Relaxed structures from a DFT study of CH3CHCH adsorbed on Si-terminated IrSi(011) (axes b < a < c)

They can include metastable forms and reference structures, such as a clean host or a free molecule. Learned potentials proposed many of the starting structures, and made any amorphous part.

A slab (C3H5Ir48Si48), relaxed in rev-vdW-DF2 with the first 48 atoms held:
104
Lattice="13.176 0 0 -5.5698 11.9409 0 0 0 25" pbc="T T F"
Si 6.923 2.416 6
Si -0.296 2.818 6
Si 2.237 5.401 6
Si 8.194 5.803 6
Si -2.449 8.386 6
Si 3.507 8.788 6
Si 6.04 11.371 6
Si -1.179 11.774 6
Ir 0.398 0.6 6.788
Ir 4.62 2.107 6.788
Ir 8.888 3.585 6.788
Ir -0.066 5.092 6.788
Ir 4.201 6.571 6.788
Ir 8.423 8.078 6.788
Ir -0.485 9.556 6.788
Ir 3.737 11.063 6.788
Ir 6.696 0.194 7.05
Ir 10.963 1.672 7.05
Ir 2.009 3.179 7.05
Ir 6.277 4.657 7.05
Ir -2.677 6.164 7.05
Ir 1.59 7.643 7.05
Ir 5.812 9.15 7.05
Ir -3.096 10.628 7.05
Si 2.703 0.961 7.837
Si 8.66 1.364 7.837
Si 11.193 3.947 7.837
Si 3.973 4.349 7.837
Si 6.506 6.932 7.837
Si -0.713 7.334 7.837
Si 1.82 9.917 7.837
Si 7.777 10.319 7.837
Si 12.434 0.724 8.916
Si 5.215 1.126 8.916
Si 7.747 3.709 8.916
Si 0.528 4.111 8.916
Si 3.061 6.694 8.916
Si 9.018 7.096 8.916
Si -1.625 9.68 8.916
Si 4.331 10.082 8.916
Ir 10.131 0.415 9.704
Ir 1.222 1.894 9.704
Ir 5.444 3.401 9.704
Ir 9.712 4.879 9.704
Ir 0.758 6.386 9.704
Ir 5.025 7.864 9.704
Ir -3.929 9.371 9.704
Ir 0.339 10.849 9.704
Ir 7.519 1.504 9.906
Ir -1.379 2.969 9.91
Ir 2.835 4.513 9.862
Ir 7.106 5.957 9.923
Ir -1.852 7.471 9.907
Ir 2.428 8.941 9.912
Ir 6.643 10.458 9.916
Ir -2.247 11.938 9.95
Si 3.509 2.308 10.627
Si 9.498 2.648 10.733
Si -1.178 5.253 10.717
Si 7.305 8.241 10.749
Si 0.14 8.598 10.734
Si 2.641 11.221 10.73
Si 4.821 5.619 10.765
Si -4.578 11.614 10.76
Si -0.792 10.974 11.846
Si 0.098 2.075 11.928
Si 6.072 2.48 11.898
Si 8.537 5.094 11.892
Si 1.423 5.473 11.858
Si 3.906 8.08 11.892
Si -3.263 8.418 11.884
Si 5.268 11.423 11.896
Ir 2.139 3.232 12.352
Ir 6.82 0.235 12.533
Ir -3.13 10.747 12.525
Ir 4.139 1.191 12.596
Ir 10.954 1.825 12.576
Ir 6.23 4.77 12.633
Ir -2.552 6.209 12.556
Ir 1.596 7.789 12.595
Ir 5.956 9.213 12.607
Ir 8.332 2.841 12.784
Ir -0.51 4.292 12.761
Ir 3.641 5.819 12.801
Ir 7.972 7.279 12.797
Ir -1.016 8.797 12.793
Ir 3.303 10.273 12.791
Ir 7.505 11.834 12.849
Si 9.074 0.612 13.389
Si 10.318 4.007 13.397
Si -0.291 6.561 13.409
Si 5.631 6.976 13.423
Si 8.207 9.565 13.445
Si 0.97 9.973 13.411
Si 1.909 1.086 13.605
Si 4.245 3.562 13.553
C 4.165 2.04 14.63
H 5.078 1.715 15.148
C 2.86 1.525 15.258
H -1.987 11.451 15.667
H 2.309 2.333 15.773
C 3.079 0.337 16.193
H -3.447 11.895 16.581
H 3.702 0.627 17.055

A slab (C3H5Ir48Si48), relaxed in rev-vdW-DF2 with the first 48 atoms held:
104
Lattice="13.176 0 0 -5.5698 11.9409 0 0 0 25" pbc="T T F"
Si 6.923 2.416 6
Si -0.296 2.818 6
Si 2.237 5.401 6
Si 8.194 5.803 6
Si -2.449 8.386 6
Si 3.507 8.788 6
Si 6.04 11.371 6
Si -1.179 11.774 6
Ir 0.398 0.6 6.788
Ir 4.62 2.107 6.788
Ir 8.888 3.585 6.788
Ir -0.066 5.092 6.788
Ir 4.201 6.571 6.788
Ir 8.423 8.078 6.788
Ir -0.485 9.556 6.788
Ir 3.737 11.063 6.788
Ir 6.696 0.194 7.05
Ir 10.963 1.672 7.05
Ir 2.009 3.179 7.05
Ir 6.277 4.657 7.05
Ir -2.677 6.164 7.05
Ir 1.59 7.643 7.05
Ir 5.812 9.15 7.05
Ir -3.096 10.628 7.05
Si 2.703 0.961 7.837
Si 8.66 1.364 7.837
Si 11.193 3.947 7.837
Si 3.973 4.349 7.837
Si 6.506 6.932 7.837
Si -0.713 7.334 7.837
Si 1.82 9.917 7.837
Si 7.777 10.319 7.837
Si 12.434 0.724 8.916
Si 5.215 1.126 8.916
Si 7.747 3.709 8.916
Si 0.528 4.111 8.916
Si 3.061 6.694 8.916
Si 9.018 7.096 8.916
Si -1.625 9.68 8.916
Si 4.331 10.082 8.916
Ir 10.131 0.415 9.704
Ir 1.222 1.894 9.704
Ir 5.444 3.401 9.704
Ir 9.712 4.879 9.704
Ir 0.758 6.386 9.704
Ir 5.025 7.864 9.704
Ir -3.929 9.371 9.704
Ir 0.339 10.849 9.704
Ir 7.523 1.494 9.922
Ir -1.378 2.978 9.916
Ir 2.832 4.483 9.91
Ir 7.112 5.957 9.907
Ir 2.45 8.955 9.861
Ir 6.635 10.458 9.912
Ir -2.257 11.928 9.905
Ir -1.85 7.487 9.951
Si 0.164 8.635 10.625
Si 3.514 2.263 10.733
Si 9.509 2.64 10.748
Si 4.817 5.63 10.716
Si 7.291 8.239 10.734
Si -4.565 11.614 10.729
Si -1.158 5.238 10.763
Si 2.613 11.222 10.764
Si -3.338 8.396 11.846
Si 0.078 2.139 11.896
Si 6.135 2.425 11.892
Si 8.568 5.079 11.885
Si 1.396 5.441 11.928
Si 3.916 8.079 11.857
Si -0.761 11.025 11.9
Si 5.23 11.431 11.892
Ir 1.584 7.78 12.341
Ir -2.555 6.182 12.53
Ir -3.112 10.755 12.53
Ir 6.818 0.196 12.633
Ir 10.96 1.828 12.606
Ir 2.152 3.234 12.575
Ir 6.265 4.787 12.555
Ir -1.113 8.727 12.598
Ir 5.942 9.215 12.595
Ir 4.181 1.286 12.784
Ir 8.355 2.836 12.796
Ir 3.664 5.827 12.761
Ir 7.958 7.274 12.793
Ir 3.294 10.235 12.799
Ir 7.473 11.812 12.79
Ir -0.494 4.34 12.85
Si 9.069 0.587 13.422
Si 1.848 1.017 13.389
Si 4.398 3.58 13.397
Si 10.327 4.016 13.445
Si 5.626 6.986 13.41
Si 8.186 9.571 13.41
Si -0.261 6.667 13.611
Si 0.995 9.823 13.552
C -0.354 9.11 14.627
H -1.019 9.81 15.152
C -0.249 7.71 15.257
H 1.889 7.643 15.671
H -1.198 7.49 15.781
C 0.936 7.507 16.203
H 0.925 6.493 16.633
H 0.899 8.232 17.033

A slab (C3H5Ir48Si48), relaxed in rev-vdW-DF2 with the first 48 atoms held:
104
Lattice="13.176 0 0 -5.5698 11.9409 0 0 0 25" pbc="T T F"
Si 6.923 2.416 6
Si -0.296 2.818 6
Si 2.237 5.401 6
Si 8.194 5.803 6
Si -2.449 8.386 6
Si 3.507 8.788 6
Si 6.04 11.371 6
Si -1.179 11.774 6
Ir 0.398 0.6 6.788
Ir 4.62 2.107 6.788
Ir 8.888 3.585 6.788
Ir -0.066 5.092 6.788
Ir 4.201 6.571 6.788
Ir 8.423 8.078 6.788
Ir -0.485 9.556 6.788
Ir 3.737 11.063 6.788
Ir 6.696 0.194 7.05
Ir 10.963 1.672 7.05
Ir 2.009 3.179 7.05
Ir 6.277 4.657 7.05
Ir -2.677 6.164 7.05
Ir 1.59 7.643 7.05
Ir 5.812 9.15 7.05
Ir -3.096 10.628 7.05
Si 2.703 0.961 7.837
Si 8.66 1.364 7.837
Si 11.193 3.947 7.837
Si 3.973 4.349 7.837
Si 6.506 6.932 7.837
Si -0.713 7.334 7.837
Si 1.82 9.917 7.837
Si 7.777 10.319 7.837
Si 12.434 0.724 8.916
Si 5.215 1.126 8.916
Si 7.747 3.709 8.916
Si 0.528 4.111 8.916
Si 3.061 6.694 8.916
Si 9.018 7.096 8.916
Si -1.625 9.68 8.916
Si 4.331 10.082 8.916
Ir 10.131 0.415 9.704
Ir 1.222 1.894 9.704
Ir 5.444 3.401 9.704
Ir 9.712 4.879 9.704
Ir 0.758 6.386 9.704
Ir 5.025 7.864 9.704
Ir -3.929 9.371 9.704
Ir 0.339 10.849 9.704
Ir 7.522 1.508 9.902
Ir -1.377 2.972 9.912
Ir 2.841 4.505 9.917
Ir 7.112 5.958 9.917
Ir -1.85 7.478 9.908
Ir 2.429 8.943 9.91
Ir 6.65 10.465 9.921
Ir -2.27 11.906 9.903
Si 3.509 2.283 10.653
Si 9.496 2.654 10.737
Si -1.179 5.26 10.723
Si 4.848 5.617 10.749
Si 0.139 8.608 10.742
Si 2.642 11.222 10.731
Si 7.311 8.247 10.753
Si -4.55 11.597 10.784
Si 1.438 5.481 11.85
Si 0.113 2.091 11.895
Si 6.09 2.519 11.919
Si 8.564 5.122 11.891
Si 3.922 8.105 11.887
Si -3.245 8.472 11.894
Si -0.786 11.031 11.865
Si 5.285 11.444 11.895
Ir 6.837 0.27 12.527
Ir 2.127 3.256 12.455
Ir 4.17 1.277 12.608
Ir 10.971 1.849 12.577
Ir 6.264 4.808 12.64
Ir -2.537 6.243 12.571
Ir 1.614 7.807 12.59
Ir 5.964 9.236 12.62
Ir -3.088 10.79 12.629
Ir 8.354 2.87 12.799
Ir -0.499 4.32 12.768
Ir 3.67 5.831 12.752
Ir 7.988 7.309 12.803
Ir -0.993 8.827 12.81
Ir 3.316 10.297 12.8
Ir 7.517 11.861 12.848
Si 9.089 0.636 13.39
Si 10.335 4.034 13.403
Si -0.276 6.59 13.402
Si 5.64 6.995 13.429
Si 8.216 9.588 13.437
Si 0.987 10.002 13.401
Si 1.94 1.071 13.621
Si 4.327 3.54 13.594
C 2.086 2.659 14.605
H 1.179 3.035 15.102
C 3.396 3.158 15.255
H 2.698 5.203 15.56
H 3.905 2.365 15.828
C 3.172 4.388 16.133
H 4.123 4.769 16.534
H 2.515 4.147 16.985

A slab (C3H5Ir48Si48), relaxed in rev-vdW-DF2 with the first 48 atoms held:
104
Lattice="13.176 0 0 -5.5698 11.9409 0 0 0 25" pbc="T T F"
Si 6.923 2.416 6
Si -0.296 2.818 6
Si 2.237 5.401 6
Si 8.194 5.803 6
Si -2.449 8.386 6
Si 3.507 8.788 6
Si 6.04 11.371 6
Si -1.179 11.774 6
Ir 0.398 0.6 6.788
Ir 4.62 2.107 6.788
Ir 8.888 3.585 6.788
Ir -0.066 5.092 6.788
Ir 4.201 6.571 6.788
Ir 8.423 8.078 6.788
Ir -0.485 9.556 6.788
Ir 3.737 11.063 6.788
Ir 6.696 0.194 7.05
Ir 10.963 1.672 7.05
Ir 2.009 3.179 7.05
Ir 6.277 4.657 7.05
Ir -2.677 6.164 7.05
Ir 1.59 7.643 7.05
Ir 5.812 9.15 7.05
Ir -3.096 10.628 7.05
Si 2.703 0.961 7.837
Si 8.66 1.364 7.837
Si 11.193 3.947 7.837
Si 3.973 4.349 7.837
Si 6.506 6.932 7.837
Si -0.713 7.334 7.837
Si 1.82 9.917 7.837
Si 7.777 10.319 7.837
Si 12.434 0.724 8.916
Si 5.215 1.126 8.916
Si 7.747 3.709 8.916
Si 0.528 4.111 8.916
Si 3.061 6.694 8.916
Si 9.018 7.096 8.916
Si -1.625 9.68 8.916
Si 4.331 10.082 8.916
Ir 10.131 0.415 9.704
Ir 1.222 1.894 9.704
Ir 5.444 3.401 9.704
Ir 9.712 4.879 9.704
Ir 0.758 6.386 9.704
Ir 5.025 7.864 9.704
Ir -3.929 9.371 9.704
Ir 0.339 10.849 9.704
Ir 7.522 1.508 9.906
Ir -1.376 2.977 9.911
Ir 2.831 4.487 9.902
Ir 7.116 5.961 9.89
Ir -1.85 7.475 9.912
Ir 2.428 8.946 9.91
Ir 6.642 10.458 9.914
Ir -2.263 11.926 9.906
Si 3.518 2.275 10.73
Si 9.502 2.654 10.736
Si -1.179 5.26 10.745
Si 4.819 5.634 10.72
Si 7.314 8.239 10.747
Si 0.132 8.621 10.743
Si 2.633 11.229 10.737
Si -4.557 11.608 10.752
Si 0.113 2.15 11.887
Si 6.094 2.524 11.929
Si 8.607 5.14 11.874
Si 1.448 5.481 11.876
Si 3.918 8.11 11.888
Si -3.232 8.476 11.887
Si -0.778 11.095 11.879
Si 5.268 11.455 11.885
Ir 2.183 3.268 12.548
Ir 6.298 4.853 12.518
Ir 6.85 0.291 12.564
Ir 10.979 1.859 12.582
Ir -2.522 6.264 12.604
Ir 1.612 7.823 12.582
Ir 5.963 9.237 12.6
Ir -3.083 10.814 12.596
Ir 4.197 1.338 12.756
Ir 8.364 2.89 12.791
Ir -0.485 4.338 12.804
Ir 3.682 5.838 12.761
Ir 8.004 7.323 12.811
Ir -0.992 8.859 12.808
Ir 3.32 10.308 12.801
Ir 7.496 11.856 12.817
Si 9.097 0.655 13.398
Si 1.879 1.08 13.428
Si 10.346 4.045 13.413
Si -0.266 6.621 13.413
Si 5.659 6.996 13.41
Si 8.214 9.606 13.41
Si 0.988 10.021 13.406
Si 4.41 3.634 13.646
C 4.599 3.496 15.491
H 6.38 4.607 15.645
H 3.841 2.906 16.025
C 5.621 4.026 16.187
C 5.838 3.88 17.657
H 6.804 3.389 17.858
H 5.041 3.293 18.133
H 5.89 4.868 18.145

A slab (C3H5Ir48Si48), relaxed in rev-vdW-DF2 with the first 48 atoms held:
104
Lattice="13.176 0 0 -5.5698 11.9409 0 0 0 25" pbc="T T F"
Si 6.923 2.416 6
Si -0.296 2.818 6
Si 2.237 5.401 6
Si 8.194 5.803 6
Si -2.449 8.386 6
Si 3.507 8.788 6
Si 6.04 11.371 6
Si -1.179 11.774 6
Ir 0.398 0.6 6.788
Ir 4.62 2.107 6.788
Ir 8.888 3.585 6.788
Ir -0.066 5.092 6.788
Ir 4.201 6.571 6.788
Ir 8.423 8.078 6.788
Ir -0.485 9.556 6.788
Ir 3.737 11.063 6.788
Ir 6.696 0.194 7.05
Ir 10.963 1.672 7.05
Ir 2.009 3.179 7.05
Ir 6.277 4.657 7.05
Ir -2.677 6.164 7.05
Ir 1.59 7.643 7.05
Ir 5.812 9.15 7.05
Ir -3.096 10.628 7.05
Si 2.703 0.961 7.837
Si 8.66 1.364 7.837
Si 11.193 3.947 7.837
Si 3.973 4.349 7.837
Si 6.506 6.932 7.837
Si -0.713 7.334 7.837
Si 1.82 9.917 7.837
Si 7.777 10.319 7.837
Si 12.434 0.724 8.916
Si 5.215 1.126 8.916
Si 7.747 3.709 8.916
Si 0.528 4.111 8.916
Si 3.061 6.694 8.916
Si 9.018 7.096 8.916
Si -1.625 9.68 8.916
Si 4.331 10.082 8.916
Ir 10.131 0.415 9.704
Ir 1.222 1.894 9.704
Ir 5.444 3.401 9.704
Ir 9.712 4.879 9.704
Ir 0.758 6.386 9.704
Ir 5.025 7.864 9.704
Ir -3.929 9.371 9.704
Ir 0.339 10.849 9.704
Ir 3.311 0.001 9.921
Ir 7.52 1.5 9.912
Ir -1.372 2.977 9.909
Ir 2.819 4.469 9.903
Ir 7.127 5.972 9.918
Ir -1.854 7.474 9.91
Ir 2.431 8.947 9.902
Ir 6.638 10.456 9.916
Si 9.51 2.647 10.722
Si -1.189 5.257 10.742
Si 4.832 5.638 10.65
Si 7.285 8.261 10.749
Si 0.122 8.63 10.729
Si 2.636 11.22 10.736
Si 3.504 2.271 10.782
Si -4.549 11.604 10.753
Si 8.605 5.111 11.849
Si 0.115 2.131 11.894
Si 6.092 2.477 11.895
Si 1.395 5.441 11.864
Si 3.954 8.075 11.92
Si -3.245 8.471 11.887
Si -0.795 11.118 11.895
Si 5.265 11.417 11.891
Ir 6.297 4.795 12.454
Ir 1.599 7.801 12.525
Ir 6.852 0.274 12.576
Ir 10.974 1.83 12.571
Ir 2.151 3.252 12.623
Ir 3.636 5.809 12.601
Ir -2.539 6.254 12.592
Ir 5.953 9.2 12.639
Ir -3.083 10.801 12.618
Ir 4.209 1.377 12.847
Ir 8.371 2.865 12.767
Ir -0.513 4.322 12.81
Ir 7.977 7.28 12.751
Ir -1.002 8.849 12.799
Ir 3.313 10.274 12.798
Ir 7.491 11.819 12.804
Si 9.101 0.621 13.403
Si 1.854 1.049 13.437
Si 10.332 4.027 13.402
Si -0.285 6.614 13.402
Si 8.199 9.558 13.428
Si 0.979 9.996 13.389
Si 4.392 3.704 13.619
Si 5.627 6.907 13.596
C 5.773 4.501 14.603
H 6.486 3.828 15.104
C 5.659 5.898 15.249
H 3.536 5.914 15.727
H 6.619 6.12 15.751
C 4.502 6.081 16.229
H 4.494 7.099 16.648
H 4.581 5.367 17.065
